Relaxed structures: Fm-3m CaS(100) on R-3m Al4C3(0001)

3 cells of CaS(100) on 5 of Al4C3(0001), with [001] along [10-10]; the film is strained by +1.5% and −2.4% in the plane and +0.4% along its normal. The learned potential PET-MAD placed the film on the substrate, for up to three pairs of terminations. DFT then relaxed up to 6 Å on each side of the interface, with the rest of the substrate held and the rest of the film rigid, and the same atoms of each slab alone.

The interface (60 Al, 45 C, 21 Ca and 21 S atoms), relaxed in r2SCAN+rVV10:
147
Lattice="0 5.7685 0 -8.3261 -2.8842 0 0 0 56" pbc="T T F"
Al -4.997 -0.966 6.61
Al -6.662 1.918 6.61
Al -3.332 1.918 6.61
Al -0.002 1.918 6.61
Al -1.667 4.802 6.61
C -6.663 -0.005 6.847
C -3.332 -0.005 6.847
C -4.997 2.879 6.847
C -1.667 2.879 6.847
C -0.002 5.763 6.847
Al -6.659 -0.004 8.789
Al -3.329 -0.004 8.789
Al -8.324 2.881 8.789
Al -4.994 2.881 8.789
Al -1.663 2.881 8.789
C -4.996 -0.965 9.795
C -6.661 1.92 9.795
C -3.33 1.919 9.795
C 0 1.919 9.795
C -1.665 4.804 9.795
Al -6.66 -1.928 10.777
Al -8.325 0.957 10.777
Al -4.994 0.957 10.777
Al -1.664 0.957 10.777
Al -3.329 3.841 10.777
C -6.661 -1.923 12.686
C -4.996 0.961 12.686
C -1.665 0.961 12.686
C -3.33 3.846 12.686
C 0 3.846 12.686
Al -4.996 -0.961 13.023
Al -6.661 1.923 13.023
Al -3.33 1.923 13.023
Al 0 1.923 13.023
Al -1.665 4.807 13.023
Al -6.661 -1.923 14.842
Al -4.996 0.961 14.842
Al -1.665 0.961 14.842
Al -3.33 3.846 14.842
Al 0 3.846 14.842
C -4.996 -0.961 15.179
C -6.661 1.923 15.179
C -3.33 1.923 15.179
C 0 1.923 15.179
C -1.665 4.807 15.179
Al -4.996 -0.961 17.091
Al -6.661 1.923 17.091
Al -3.33 1.923 17.091
Al 0 1.923 17.091
Al -1.665 4.807 17.091
C -6.661 -1.923 18.082
C -4.996 0.961 18.082
C -1.665 0.961 18.082
C -3.33 3.846 18.082
C 0 3.846 18.082
Al -6.661 0 19.073
Al -3.33 0 19.073
Al 0 0 19.073
Al -4.996 2.884 19.073
Al -1.665 2.884 19.073
C -6.661 0 20.985
C -3.33 0 20.985
C 0 0 20.985
C -4.996 2.884 20.985
C -1.665 2.884 20.985
Al -6.661 -1.923 21.323
Al -4.996 0.961 21.323
Al -1.665 0.961 21.323
Al -3.33 3.846 21.323
Al 0 3.846 21.323
Al -6.661 0 23.141
Al -3.33 0 23.141
Al 0 0 23.141
Al -4.996 2.884 23.141
Al -1.665 2.884 23.141
C -6.661 -1.923 23.478
C -4.996 0.961 23.478
C -1.665 0.961 23.478
C -3.33 3.846 23.478
C 0 3.846 23.478
Al -6.628 -1.876 25.381
Al -4.955 0.938 25.399
Al -1.708 0.951 25.396
Al -3.333 3.793 25.396
Al -0.021 3.899 25.378
C -6.639 0.008 26.348
C -0.013 0.007 26.344
C -3.333 0.007 26.437
C -4.959 2.893 26.391
C -1.699 2.893 26.377
Al -0.037 1.951 27.25
Al -6.61 1.947 27.27
Al -4.928 -0.988 27.446
Al -1.73 4.785 27.412
Al -3.336 1.921 27.544
C -8.319 -0.971 29.132
Al -8.295 -2.867 29.239
C -6.664 1.918 29.161
Al -6.699 0.017 29.276
C -5.017 -0.939 29.407
C -1.64 4.824 29.358
C -3.322 1.971 29.553
Al -1.554 2.891 29.672
Al -5.099 2.885 29.754
Al -3.314 -0.013 29.867
Ca -5.973 -0.323 32.283
S -5.941 2.63 32.305
S -0.496 2.632 32.318
Ca -0.468 5.445 32.284
S -3.228 -0.292 32.358
Ca -3.223 2.534 32.353
S -5.996 -0.266 35.128
Ca -5.987 2.619 35.145
Ca -0.448 2.619 35.142
S -0.438 5.503 35.125
Ca -3.218 -0.275 35.173
S -3.219 2.608 35.174
Ca -5.993 -0.269 37.987
S -3.217 -0.269 37.987
S -5.993 2.616 37.987
Ca -3.217 2.616 37.987
S -0.442 2.616 37.987
Ca -0.442 5.5 37.987
S -5.993 -0.269 40.842
Ca -3.217 -0.269 40.842
Ca -5.993 2.616 40.842
S -3.217 2.616 40.842
Ca -0.442 2.616 40.842
S -0.442 5.5 40.842
Ca -5.993 -0.269 43.696
S -3.217 -0.269 43.696
S -5.993 2.616 43.696
Ca -3.217 2.616 43.696
S -0.442 2.616 43.696
Ca -0.442 5.5 43.696
S -5.991 -0.269 46.522
S -3.216 2.616 46.522
S -0.441 5.5 46.522
Ca -3.215 -0.268 46.557
Ca -5.991 2.616 46.557
Ca -0.44 2.616 46.557
Ca -5.989 -0.27 49.32
Ca -3.214 2.614 49.32
Ca -0.438 5.499 49.32
S -3.213 -0.269 49.403
S -5.989 2.616 49.403
S -0.438 2.616 49.403

The strained slab of Fm-3m CaS(100) alone (21 Ca and 21 S atoms), relaxed in r2SCAN+rVV10:
42
Lattice="0 5.7685 0 -8.3261 -2.8842 0 0 0 30.24" pbc="T T F"
S -3.209 -0.26 6.557
S -5.985 2.624 6.557
S -0.434 2.624 6.557
Ca -5.985 -0.26 6.651
Ca -3.209 2.624 6.651
Ca -0.434 5.508 6.651
S -5.986 -0.259 9.433
Ca -3.21 -0.26 9.411
Ca -5.986 2.624 9.411
S -3.21 2.625 9.433
Ca -0.435 2.624 9.411
S -0.435 5.509 9.433
Ca -5.986 -0.259 12.266
S -3.211 -0.259 12.266
S -5.986 2.625 12.266
Ca -3.211 2.625 12.266
S -0.436 2.625 12.266
Ca -0.436 5.51 12.266
S -5.986 -0.259 15.12
Ca -3.211 -0.259 15.12
Ca -5.986 2.625 15.12
S -3.211 2.625 15.12
Ca -0.436 2.625 15.12
S -0.436 5.51 15.12
Ca -5.986 -0.259 17.974
S -3.211 -0.259 17.974
S -5.986 2.625 17.974
Ca -3.211 2.625 17.974
S -0.436 2.625 17.974
Ca -0.436 5.51 17.974
S -5.985 -0.259 20.8
Ca -3.209 -0.258 20.836
Ca -5.984 2.626 20.836
S -3.21 2.625 20.8
Ca -0.434 2.626 20.836
S -0.434 5.51 20.8
Ca -5.983 -0.26 23.598
Ca -3.207 2.624 23.598
Ca -0.432 5.508 23.598
S -3.207 -0.259 23.681
S -5.982 2.625 23.681
S -0.432 2.625 23.681
